Computed properties of FrMnP (P4/nmm)

FrMnP was modelled from FrMnSb (P4/nmm; itself a constructed crystal) by replacing Sb by P.

Method
PBEsol: plane-wave DFT (VASP), gave the structure

Computing times, on virtual CPUs of a shared Intel Xeon server
Method | k-points | One run
PBEsol (VASP) | 6×6×3 | 3.5 min on 1 CPU
SCAN0 (VASP) | 3×3×2 | 6.5 min on 6 CPUs
HSE06 (VASP) | 3×3×2 | 7.4 min on 6 CPUs
One run is the wall time to compute the 6-atom cell from scratch, at fixed geometry with those k-points, plus any analysis of its bands, orbitals and charges, which differs between methods.

An atom moved by 0.9 Å as the cell relaxed, so its bonds may not be those that it was built with. The cell's proportions changed by 52% as it relaxed. The formation energy's elemental references include antiferromagnetic fcc Mn and orthorhombic P. Bulk FrMnP was computed with one antiparallel order, which can lower its symmetry. At its relaxed geometry under PBEsol, the parallel order ends about 100 meV per magnetic atom higher, and no other order was tried.

Properties
Property | PBEsol
Formation energy (eV/atom) | −0.390
Volume per atom (Å³) | 31.90
Highest TO phonon at Γ (cm⁻¹) | 326

It has no band gap in PBEsol.

Stability
At 0 K, PBEsol finds almost no stiffness against one strain.

Structure
The crystal is tetragonal (P4/nmm). Its primitive cell in JSON:
{"lattice_angstrom": [[3.939, 0.0, 0.0], [0.0, 3.939, 0.0], [0.0, 0.0, 12.3355]], "species": ["Mn", "Mn", "P", "P", "Fr", "Fr"], "fractional": [[0.0, 0.0, 0.0], [0.5, 0.5, 0.0], [0.5, 0.0, 0.8998], [0.0, 0.5, 0.1002], [0.5, 0.0, 0.2736], [0.0, 0.5, 0.7264]]}